Relaxed structures from a DFT study of MoI2 adsorbed on Mo(321)

They can include metastable forms and reference structures, such as a clean host or a free molecule. Learned potentials proposed many of the starting structures, and made any amorphous part.

A slab (I2Mo67), relaxed in rev-vdW-DF2 with the first 30 atoms held:
69
Lattice="9.9571 0 0 -1.9914 11.1768 0 0 0 25" pbc="T T F"
Mo 0 0 6
Mo 7.966 1.863 6
Mo 5.974 3.726 6
Mo 3.983 5.588 6
Mo 1.991 7.451 6
Mo 0 9.314 6
Mo 2.987 0.532 6.841
Mo 0.996 2.395 6.841
Mo 8.961 4.258 6.841
Mo 6.97 6.121 6.841
Mo 4.978 7.983 6.841
Mo 2.987 9.846 6.841
Mo 5.974 1.065 7.683
Mo 3.983 2.927 7.683
Mo 1.991 4.79 7.683
Mo 0 6.653 7.683
Mo 7.966 8.516 7.683
Mo 5.974 10.379 7.683
Mo 8.961 1.597 8.525
Mo 6.97 3.46 8.525
Mo 4.978 5.322 8.525
Mo 2.987 7.185 8.525
Mo 0.996 9.048 8.525
Mo -0.996 10.911 8.525
Mo 3.983 0.266 9.366
Mo 1.991 2.129 9.366
Mo 0 3.992 9.366
Mo 7.966 5.854 9.366
Mo 5.974 7.717 9.366
Mo 3.983 9.58 9.366
Mo 6.997 0.794 10.214
Mo 5.002 2.652 10.205
Mo 2.988 4.513 10.178
Mo 0.999 6.38 10.231
Mo -0.979 8.257 10.22
Mo 6.991 10.107 10.227
Mo 4.003 6.895 11.033
Mo 0.049 1.306 11.076
Mo 8.01 3.181 11.077
Mo 6.009 5.041 11.055
Mo 2.035 8.764 11.065
Mo 0.039 10.623 11.075
Mo 3.036 1.842 11.898
Mo 1.021 3.718 11.91
Mo -0.977 5.598 11.853
Mo 7.01 7.427 11.92
Mo 5.005 9.291 11.913
Mo 3.033 11.16 11.908
Mo 3.98 4.268 12.705
Mo 1.971 6.119 12.746
Mo 8.004 0.512 12.769
Mo 6.023 2.364 12.801
Mo 0.019 7.989 12.779
Mo 7.971 9.817 12.795
Mo 1.008 1.096 13.512
Mo 9.002 2.944 13.483
Mo 6.972 4.747 13.517
Mo 4.923 6.656 13.537
Mo 2.96 8.543 13.467
Mo 0.964 10.393 13.49
Mo 3.959 10.887 14.25
Mo 4.028 1.634 14.27
Mo 2.069 3.398 14.297
Mo -0.026 5.341 14.287
Mo 7.978 7.103 14.257
Mo 5.894 9.094 14.262
Mo 4.896 4.206 14.929
I 5.884 6.937 16.291
I 1.408 4.784 16.634

A slab (I2Mo67), relaxed in rev-vdW-DF2 with the first 30 atoms held:
69
Lattice="9.9571 0 0 -1.9914 11.1768 0 0 0 25" pbc="T T F"
Mo 0 0 6
Mo 7.966 1.863 6
Mo 5.974 3.726 6
Mo 3.983 5.588 6
Mo 1.991 7.451 6
Mo 0 9.314 6
Mo 2.987 0.532 6.841
Mo 0.996 2.395 6.841
Mo 8.961 4.258 6.841
Mo 6.97 6.121 6.841
Mo 4.978 7.983 6.841
Mo 2.987 9.846 6.841
Mo 5.974 1.065 7.683
Mo 3.983 2.927 7.683
Mo 1.991 4.79 7.683
Mo 0 6.653 7.683
Mo 7.966 8.516 7.683
Mo 5.974 10.379 7.683
Mo 8.961 1.597 8.525
Mo 6.97 3.46 8.525
Mo 4.978 5.322 8.525
Mo 2.987 7.185 8.525
Mo 0.996 9.048 8.525
Mo -0.996 10.911 8.525
Mo 3.983 0.266 9.366
Mo 1.991 2.129 9.366
Mo 0 3.992 9.366
Mo 7.966 5.854 9.366
Mo 5.974 7.717 9.366
Mo 3.983 9.58 9.366
Mo 6.975 0.79 10.178
Mo 4.988 2.661 10.224
Mo 3.007 4.526 10.224
Mo 1.018 6.381 10.227
Mo -0.97 8.243 10.221
Mo 6.993 10.098 10.208
Mo 7.989 3.171 11.031
Mo 0.047 1.311 11.059
Mo 6.023 5.039 11.065
Mo 4.024 6.896 11.075
Mo 2.035 8.755 11.08
Mo 0.041 10.623 11.072
Mo 3.042 1.856 11.898
Mo 1.039 3.707 11.917
Mo -0.965 5.562 11.915
Mo 7.012 7.44 11.919
Mo 5.011 9.295 11.909
Mo 3.002 11.17 11.857
Mo 7.968 0.532 12.681
Mo 5.986 2.385 12.745
Mo 4.011 4.273 12.783
Mo 2.003 6.096 12.799
Mo 0.033 7.958 12.776
Mo 8.001 9.823 12.828
Mo 1.008 1.037 13.517
Mo 8.929 2.899 13.532
Mo 6.948 4.82 13.473
Mo 4.95 6.669 13.492
Mo 2.995 8.553 13.495
Mo 1.022 10.381 13.481
Mo 3.987 1.568 14.216
Mo 1.985 3.401 14.245
Mo -0.069 5.351 14.267
Mo 7.94 7.16 14.261
Mo 6.028 9.026 14.306
Mo 4.014 10.946 14.271
Mo 8.859 0.481 14.926
I -0.113 3.159 16.291
I 5.188 10.188 16.787

A slab (I2Mo67), relaxed in rev-vdW-DF2 with the first 30 atoms held:
69
Lattice="9.9571 0 0 -1.9914 11.1768 0 0 0 25" pbc="T T F"
Mo 0 0 6
Mo 7.966 1.863 6
Mo 5.974 3.726 6
Mo 3.983 5.588 6
Mo 1.991 7.451 6
Mo 0 9.314 6
Mo 2.987 0.532 6.841
Mo 0.996 2.395 6.841
Mo 8.961 4.258 6.841
Mo 6.97 6.121 6.841
Mo 4.978 7.983 6.841
Mo 2.987 9.846 6.841
Mo 5.974 1.065 7.683
Mo 3.983 2.927 7.683
Mo 1.991 4.79 7.683
Mo 0 6.653 7.683
Mo 7.966 8.516 7.683
Mo 5.974 10.379 7.683
Mo 8.961 1.597 8.525
Mo 6.97 3.46 8.525
Mo 4.978 5.322 8.525
Mo 2.987 7.185 8.525
Mo 0.996 9.048 8.525
Mo -0.996 10.911 8.525
Mo 3.983 0.266 9.366
Mo 1.991 2.129 9.366
Mo 0 3.992 9.366
Mo 7.966 5.854 9.366
Mo 5.974 7.717 9.366
Mo 3.983 9.58 9.366
Mo 6.992 0.784 10.203
Mo 4.996 2.658 10.214
Mo 3.003 4.521 10.195
Mo 1.007 6.385 10.232
Mo -0.974 8.246 10.22
Mo 6.993 10.111 10.216
Mo 0.041 1.31 11.064
Mo 8.011 3.176 11.075
Mo 6.003 5.029 11.052
Mo 4.02 6.898 11.068
Mo 2.037 8.76 11.069
Mo 0.04 10.621 11.071
Mo 3.004 1.856 11.855
Mo 1.033 3.721 11.898
Mo -0.955 5.585 11.914
Mo 6.999 7.429 11.899
Mo 5.014 9.299 11.91
Mo 3.02 11.155 11.915
Mo 6.027 2.345 12.731
Mo 7.976 0.51 12.78
Mo 3.989 4.272 12.777
Mo 2.004 6.122 12.757
Mo 0.004 7.992 12.797
Mo 7.988 9.828 12.77
Mo 1.008 1.086 13.484
Mo 8.989 2.892 13.469
Mo 6.934 4.754 13.543
Mo 4.945 6.683 13.515
Mo 2.968 8.553 13.497
Mo 0.974 10.388 13.478
Mo -0.011 5.256 14.234
Mo 5.961 9.014 14.246
Mo 4.015 1.642 14.263
Mo 1.997 3.47 14.255
Mo 7.904 7.252 14.263
Mo 3.991 10.878 14.295
Mo 5.025 3.915 14.983
I 7.865 5.275 16.313
I 5.529 1.379 16.621

A slab (I2Mo67), relaxed in rev-vdW-DF2 with the first 30 atoms held:
69
Lattice="9.9571 0 0 -1.9914 11.1768 0 0 0 25" pbc="T T F"
Mo 0 0 6
Mo 7.966 1.863 6
Mo 5.974 3.726 6
Mo 3.983 5.588 6
Mo 1.991 7.451 6
Mo 0 9.314 6
Mo 2.987 0.532 6.841
Mo 0.996 2.395 6.841
Mo 8.961 4.258 6.841
Mo 6.97 6.121 6.841
Mo 4.978 7.983 6.841
Mo 2.987 9.846 6.841
Mo 5.974 1.065 7.683
Mo 3.983 2.927 7.683
Mo 1.991 4.79 7.683
Mo 0 6.653 7.683
Mo 7.966 8.516 7.683
Mo 5.974 10.379 7.683
Mo 8.961 1.597 8.525
Mo 6.97 3.46 8.525
Mo 4.978 5.322 8.525
Mo 2.987 7.185 8.525
Mo 0.996 9.048 8.525
Mo -0.996 10.911 8.525
Mo 3.983 0.266 9.366
Mo 1.991 2.129 9.366
Mo 0 3.992 9.366
Mo 7.966 5.854 9.366
Mo 5.974 7.717 9.366
Mo 3.983 9.58 9.366
Mo 6.979 0.792 10.239
Mo 4.999 2.654 10.219
Mo 3.01 4.522 10.215
Mo 1.02 6.38 10.21
Mo -0.973 8.244 10.211
Mo 6.977 10.101 10.174
Mo 0.038 10.612 11.047
Mo 0.038 1.306 11.062
Mo 8.008 3.174 11.064
Mo 6.014 5.032 11.07
Mo 4.03 6.902 11.072
Mo 2.033 8.77 11.08
Mo 3.016 1.832 11.91
Mo 1.035 3.707 11.901
Mo -0.951 5.563 11.904
Mo 7.008 7.437 11.901
Mo 5.007 9.305 11.887
Mo 3.011 11.172 11.919
Mo 7.959 0.536 12.731
Mo 7.961 9.856 12.711
Mo 5.97 2.409 12.8
Mo 4.004 4.241 12.764
Mo 2.021 6.111 12.767
Mo 0.076 7.953 12.788
Mo 0.976 1.099 13.508
Mo 8.928 2.95 13.489
Mo 6.937 4.783 13.487
Mo 4.99 6.679 13.507
Mo 3.038 8.495 13.482
Mo 0.967 10.346 13.565
Mo 1.971 3.437 14.226
Mo -0.033 5.284 14.235
Mo 8.03 7.217 14.246
Mo 3.933 1.676 14.278
Mo 6.014 9.049 14.297
Mo 3.974 10.863 14.261
Mo -1.228 9.624 14.982
I 1.86 10.852 16.3
I 6.567 10.624 16.549

A slab (I2Mo67), relaxed in rev-vdW-DF2 with the first 30 atoms held:
69
Lattice="9.9571 0 0 -1.9914 11.1768 0 0 0 25" pbc="T T F"
Mo 0 0 6
Mo 7.966 1.863 6
Mo 5.974 3.726 6
Mo 3.983 5.588 6
Mo 1.991 7.451 6
Mo 0 9.314 6
Mo 2.987 0.532 6.841
Mo 0.996 2.395 6.841
Mo 8.961 4.258 6.841
Mo 6.97 6.121 6.841
Mo 4.978 7.983 6.841
Mo 2.987 9.846 6.841
Mo 5.974 1.065 7.683
Mo 3.983 2.927 7.683
Mo 1.991 4.79 7.683
Mo 0 6.653 7.683
Mo 7.966 8.516 7.683
Mo 5.974 10.379 7.683
Mo 8.961 1.597 8.525
Mo 6.97 3.46 8.525
Mo 4.978 5.322 8.525
Mo 2.987 7.185 8.525
Mo 0.996 9.048 8.525
Mo -0.996 10.911 8.525
Mo 3.983 0.266 9.366
Mo 1.991 2.129 9.366
Mo 0 3.992 9.366
Mo 7.966 5.854 9.366
Mo 5.974 7.717 9.366
Mo 3.983 9.58 9.366
Mo 6.981 0.798 10.186
Mo 4.99 2.66 10.23
Mo 3.006 4.526 10.223
Mo 1.018 6.376 10.23
Mo -0.972 8.233 10.209
Mo 6.987 10.104 10.207
Mo 7.988 3.175 11.039
Mo 0.034 1.315 11.057
Mo 6.024 5.04 11.073
Mo 4.024 6.897 11.076
Mo 2.029 8.748 11.069
Mo 0.045 10.623 11.07
Mo 4.993 9.304 11.847
Mo 3.035 1.856 11.893
Mo 1.033 3.701 11.921
Mo -0.969 5.567 11.928
Mo 7.007 7.437 11.922
Mo 3.022 11.157 11.892
Mo 7.971 0.547 12.73
Mo 7.994 9.808 12.741
Mo 5.977 2.395 12.752
Mo 4.015 4.281 12.783
Mo 1.997 6.088 12.805
Mo 0.017 7.956 12.787
Mo 0.981 0.999 13.521
Mo 8.912 2.925 13.539
Mo 6.96 4.836 13.484
Mo 4.965 6.682 13.486
Mo 2.995 8.537 13.491
Mo 1.01 10.368 13.484
Mo 3.956 1.575 14.207
Mo 1.986 3.388 14.243
Mo 3.999 10.903 14.237
Mo -0.056 5.359 14.294
Mo 7.994 7.179 14.317
Mo 5.999 9.117 14.271
Mo 8.978 0.353 14.961
I -0.085 3.141 16.287
I 7.561 8.965 16.59
